Relaxed structures from a DFT study of MeNH2 adsorbed on bare Co(0001)

They can include metastable forms and reference structures, such as a clean host or a free molecule. Learned potentials proposed many of the starting structures, and made any amorphous part.

A slab (CCo64H5N, net moment 115.3 μB), relaxed in r2SCAN+rVV10 with the first 32 atoms held:
71
Lattice="9.8533 0 0 -4.9267 8.5332 0 0 0 23" pbc="T T F"
Co 0 1.422 5
Co 2.463 1.422 5
Co 4.927 1.422 5
Co 7.39 1.422 5
Co -1.232 3.555 5
Co 1.232 3.555 5
Co 3.695 3.555 5
Co 6.158 3.555 5
Co -2.463 5.689 5
Co 0 5.689 5
Co 2.463 5.689 5
Co 4.927 5.689 5
Co -3.695 7.822 5
Co -1.232 7.822 5
Co 1.232 7.822 5
Co 3.695 7.822 5
Co 1.232 0.711 7.001
Co 3.695 0.711 7.001
Co 6.158 0.711 7.001
Co 8.622 0.711 7.001
Co 0 2.844 7.001
Co 2.463 2.844 7.001
Co 4.927 2.844 7.001
Co 7.39 2.844 7.001
Co -1.232 4.978 7.001
Co 1.232 4.978 7.001
Co 3.695 4.978 7.001
Co 6.158 4.978 7.001
Co -2.463 7.111 7.001
Co 0 7.111 7.001
Co 2.463 7.111 7.001
Co 4.927 7.111 7.001
Co 1.192 3.586 9.048
Co -0.019 1.433 9.088
Co 2.403 1.434 9.091
Co 4.885 1.449 9.053
Co 7.35 1.448 9.053
Co -1.274 3.578 9.053
Co 3.657 3.578 9.052
Co 6.118 3.579 9.071
Co -2.507 5.712 9.052
Co -0.041 5.713 9.064
Co 2.422 5.713 9.064
Co 4.889 5.712 9.052
Co -1.268 7.843 9.052
Co 1.191 7.846 9.064
Co 3.649 7.842 9.05
Co -3.736 7.868 9.093
Co 3.677 0.733 10.968
Co 6.125 0.732 10.989
Co 8.573 0.731 10.965
Co -0.04 2.879 10.965
Co 2.438 2.881 10.965
Co 4.889 2.863 10.995
Co 7.359 2.863 10.994
Co -1.265 4.997 10.987
Co 1.198 4.997 10.992
Co 3.661 4.998 10.988
Co 6.124 4.999 10.99
Co -2.488 7.12 10.969
Co -0.032 7.131 10.99
Co 2.43 7.131 10.993
Co 4.883 7.12 10.97
Co 1.197 0.731 11.201
N 1.186 0.802 13.293
H 1.86 1.521 13.542
H 0.275 1.172 13.551
H -4.213 7.354 13.806
H -2.487 7.718 13.764
C -3.464 8.104 14.059
H -3.474 8.284 15.137

A slab (CCo64H5N, net moment 115.3 μB), relaxed in r2SCAN+rVV10 with the first 32 atoms held:
71
Lattice="9.8533 0 0 -4.9267 8.5332 0 0 0 23" pbc="T T F"
Co 0 1.422 5
Co 2.463 1.422 5
Co 4.927 1.422 5
Co 7.39 1.422 5
Co -1.232 3.555 5
Co 1.232 3.555 5
Co 3.695 3.555 5
Co 6.158 3.555 5
Co -2.463 5.689 5
Co 0 5.689 5
Co 2.463 5.689 5
Co 4.927 5.689 5
Co -3.695 7.822 5
Co -1.232 7.822 5
Co 1.232 7.822 5
Co 3.695 7.822 5
Co 1.232 0.711 7.001
Co 3.695 0.711 7.001
Co 6.158 0.711 7.001
Co 8.622 0.711 7.001
Co 0 2.844 7.001
Co 2.463 2.844 7.001
Co 4.927 2.844 7.001
Co 7.39 2.844 7.001
Co -1.232 4.978 7.001
Co 1.232 4.978 7.001
Co 3.695 4.978 7.001
Co 6.158 4.978 7.001
Co -2.463 7.111 7.001
Co 0 7.111 7.001
Co 2.463 7.111 7.001
Co 4.927 7.111 7.001
Co 3.655 7.852 9.048
Co -0.041 1.446 9.064
Co 2.426 1.444 9.051
Co 4.883 1.445 9.052
Co 7.349 1.446 9.064
Co -1.273 3.579 9.064
Co 1.186 3.575 9.05
Co 3.654 3.601 9.093
Co 6.122 3.576 9.052
Co -2.504 5.715 9.053
Co -0.04 5.715 9.053
Co 2.445 5.699 9.088
Co 4.866 5.701 9.091
Co -3.732 7.844 9.051
Co -1.272 7.845 9.071
Co 1.189 7.844 9.052
Co 1.198 0.73 10.988
Co 3.661 0.732 10.989
Co 6.124 0.73 10.988
Co 8.588 0.73 10.992
Co -0.034 2.864 10.992
Co 2.419 2.852 10.97
Co 4.902 2.853 10.969
Co 7.357 2.864 10.992
Co -1.265 4.998 10.989
Co 1.183 4.998 10.966
Co 6.14 4.999 10.968
Co -2.501 7.129 10.995
Co -0.031 7.129 10.994
Co 2.423 7.146 10.964
Co 4.901 7.147 10.966
Co 3.661 4.997 11.2
N 3.661 5.065 13.292
H 2.847 5.617 13.546
H 4.471 5.624 13.546
H 2.786 3.219 13.783
H 4.551 3.225 13.78
C 3.667 3.801 14.056
H 3.668 3.978 15.135

A slab (CCo64H5N, net moment 103.6 μB), relaxed in rev-vdW-DF2 with the first 32 atoms held:
71
Lattice="9.8918 0 0 -4.9459 8.5665 0 0 0 23.0897" pbc="T T F"
Co 0 1.428 5.019
Co 2.473 1.428 5.019
Co 4.946 1.428 5.019
Co 7.419 1.428 5.019
Co -1.237 3.569 5.019
Co 1.237 3.569 5.019
Co 3.709 3.569 5.019
Co 6.182 3.569 5.019
Co -2.473 5.711 5.019
Co 0 5.711 5.019
Co 2.473 5.711 5.019
Co 4.946 5.711 5.019
Co -3.709 7.853 5.019
Co -1.237 7.853 5.019
Co 1.237 7.853 5.019
Co 3.709 7.853 5.019
Co 1.237 0.714 7.028
Co 3.709 0.714 7.028
Co 6.182 0.714 7.028
Co 8.656 0.714 7.028
Co 0 2.855 7.028
Co 2.473 2.855 7.028
Co 4.946 2.855 7.028
Co 7.419 2.855 7.028
Co -1.237 4.997 7.028
Co 1.237 4.997 7.028
Co 3.709 4.997 7.028
Co 6.182 4.997 7.028
Co -2.473 7.139 7.028
Co 0 7.139 7.028
Co 2.473 7.139 7.028
Co 4.946 7.139 7.028
Co 0.01 1.426 9.066
Co 2.5 1.412 9.09
Co 4.938 1.412 9.087
Co 7.428 1.425 9.064
Co -1.227 3.564 9.072
Co 1.243 3.561 9.065
Co 3.718 3.566 9.06
Co 6.194 3.563 9.064
Co -2.462 5.704 9.064
Co 0.007 5.703 9.063
Co 2.482 5.706 9.069
Co 4.955 5.706 9.069
Co -3.703 7.847 9.06
Co 1.249 7.846 9.06
Co 3.719 7.846 9.07
Co -1.227 7.869 9.086
Co 1.223 0.708 10.997
Co 6.208 0.708 10.995
Co 8.661 0.711 11.017
Co 0.006 2.851 11.019
Co 2.468 2.868 10.995
Co 4.961 2.866 10.993
Co 7.425 2.851 11.016
Co -1.231 4.993 11.016
Co 1.241 4.994 11.015
Co 3.716 4.997 11.012
Co 6.189 4.994 11.015
Co -2.476 7.118 10.99
Co 0.017 7.117 10.991
Co 2.48 7.134 11.019
Co 4.952 7.134 11.017
Co 3.715 0.715 11.169
N 3.721 0.622 13.252
H 2.914 0.035 13.493
H 4.554 0.07 13.489
H 2.797 2.444 13.796
H 4.575 2.476 13.8
C 3.696 1.869 14.056
H 3.698 1.654 15.136

A slab (CCo64H5N, net moment 105.7 μB), relaxed in vdW-DF2 with the first 32 atoms held:
71
Lattice="10.2031 0 0 -5.1016 8.8362 0 0 0 23.8165" pbc="T T F"
Co 0 1.472 5.178
Co 2.55 1.472 5.178
Co 5.102 1.472 5.178
Co 7.652 1.472 5.178
Co -1.276 3.681 5.178
Co 1.276 3.681 5.178
Co 3.826 3.681 5.178
Co 6.377 3.681 5.178
Co -2.55 5.891 5.178
Co 0 5.891 5.178
Co 2.55 5.891 5.178
Co 5.102 5.891 5.178
Co -3.826 8.1 5.178
Co -1.276 8.1 5.178
Co 1.276 8.1 5.178
Co 3.826 8.1 5.178
Co 1.276 0.736 7.25
Co 3.826 0.736 7.25
Co 6.377 0.736 7.25
Co 8.928 0.736 7.25
Co 0 2.945 7.25
Co 2.55 2.945 7.25
Co 5.102 2.945 7.25
Co 7.652 2.945 7.25
Co -1.276 5.155 7.25
Co 1.276 5.155 7.25
Co 3.826 5.155 7.25
Co 6.377 5.155 7.25
Co -2.55 7.363 7.25
Co 0 7.363 7.25
Co 2.55 7.363 7.25
Co 5.102 7.363 7.25
Co 3.838 3.677 9.348
Co 6.393 3.673 9.349
Co -2.535 5.882 9.35
Co 0.01 5.881 9.35
Co -3.816 8.092 9.348
Co 1.292 8.091 9.348
Co 0.014 1.469 9.352
Co 2.585 1.453 9.387
Co 5.093 1.452 9.384
Co 7.666 1.468 9.351
Co -1.262 3.674 9.363
Co 1.285 3.672 9.351
Co 2.563 5.884 9.358
Co 5.114 5.884 9.357
Co -1.262 8.119 9.384
Co 3.839 8.092 9.359
Co 1.262 0.729 11.341
Co 6.411 0.727 11.339
Co 2.549 2.959 11.339
Co 5.123 2.958 11.334
Co -2.552 7.337 11.334
Co 0.024 7.335 11.334
Co 8.938 0.731 11.362
Co 0.011 2.938 11.364
Co 7.662 2.939 11.36
Co -1.266 5.149 11.361
Co 1.285 5.148 11.36
Co 6.388 5.149 11.359
Co 3.836 5.151 11.358
Co 2.562 7.357 11.363
Co 5.111 7.357 11.362
Co 3.836 0.737 11.552
N 3.844 0.62 13.742
H 4.622 0 13.97
H 2.997 0.105 13.985
H 4.85 2.392 14.327
H 3.085 2.504 14.347
C 3.932 1.862 14.582
H 3.93 1.626 15.649

A slab (CCo64H5N, net moment 108.3 μB), relaxed in RPBE with the first 32 atoms held:
71
Lattice="10.0524 0 0 -5.0262 8.7056 0 0 0 23.4646" pbc="T T F"
Co 0 1.451 5.101
Co 2.513 1.451 5.101
Co 5.027 1.451 5.101
Co 7.539 1.451 5.101
Co -1.257 3.627 5.101
Co 1.257 3.627 5.101
Co 3.77 3.627 5.101
Co 6.282 3.627 5.101
Co -2.513 5.804 5.101
Co 0 5.804 5.101
Co 2.513 5.804 5.101
Co 5.026 5.804 5.101
Co -3.77 7.98 5.101
Co -1.257 7.98 5.101
Co 1.257 7.98 5.101
Co 3.77 7.98 5.101
Co 1.257 0.725 7.142
Co 3.77 0.725 7.142
Co 6.282 0.725 7.142
Co 8.796 0.725 7.142
Co 0 2.901 7.142
Co 2.513 2.901 7.142
Co 5.027 2.901 7.142
Co 7.539 2.901 7.142
Co -1.257 5.079 7.142
Co 1.257 5.079 7.142
Co 3.77 5.079 7.142
Co 6.282 5.079 7.142
Co -2.513 7.255 7.142
Co 0 7.255 7.142
Co 2.513 7.255 7.142
Co 5.027 7.255 7.142
Co 0.002 1.453 9.218
Co 7.54 1.452 9.217
Co -1.256 3.626 9.227
Co 1.255 3.624 9.217
Co 3.77 3.629 9.215
Co 6.286 3.624 9.216
Co -2.51 5.801 9.215
Co -0.002 5.801 9.215
Co 2.514 5.803 9.223
Co 5.027 5.803 9.223
Co -3.772 7.979 9.214
Co -1.255 8.004 9.25
Co 1.261 7.979 9.215
Co 3.77 7.979 9.224
Co 2.534 1.439 9.252
Co 5.007 1.438 9.25
Co 1.238 0.722 11.176
Co 6.303 0.722 11.174
Co 8.796 0.725 11.194
Co 0.001 2.9 11.195
Co 2.504 2.917 11.175
Co 5.035 2.916 11.173
Co 7.539 2.9 11.193
Co -1.256 5.078 11.194
Co 1.256 5.077 11.192
Co 3.77 5.08 11.191
Co 6.284 5.077 11.191
Co -2.523 7.235 11.168
Co 0.011 7.234 11.169
Co 2.514 7.253 11.196
Co 5.026 7.253 11.194
Co 3.769 0.729 11.394
N 3.78 0.576 13.565
H 4.617 0.024 13.771
H -2.039 8.672 13.776
H 2.831 2.345 14.248
H 4.607 2.406 14.246
C 3.74 1.77 14.459
H 3.752 1.483 15.522

The free adsorbate (CH5N), relaxed in rev-vdW-DF2:
7
CH5N
C -0.54 -0.099 0.171
N 0.9 -0.129 -0.103
H -1.085 0.764 -0.258
H -1 -1.017 -0.22
H -0.7 -0.092 1.258
H 1.351 0.712 0.26
H 1.073 -0.138 -1.109

The free adsorbate (CH5N), relaxed in vdW-DF2:
7
CH5N
C -0.55 -0.1 0.174
N 0.908 -0.13 -0.104
H -1.084 0.758 -0.255
H -1.001 -1.012 -0.218
H -0.702 -0.092 1.253
H 1.353 0.71 0.256
H 1.076 -0.135 -1.107

The free adsorbate (CH5N), relaxed in RPBE:
7
CH5N
C -0.542 -0.099 0.172
N 0.909 -0.136 -0.101
H -1.086 0.764 -0.258
H -1.003 -1.017 -0.22
H -0.703 -0.092 1.259
H 1.351 0.713 0.256
H 1.074 -0.133 -1.108
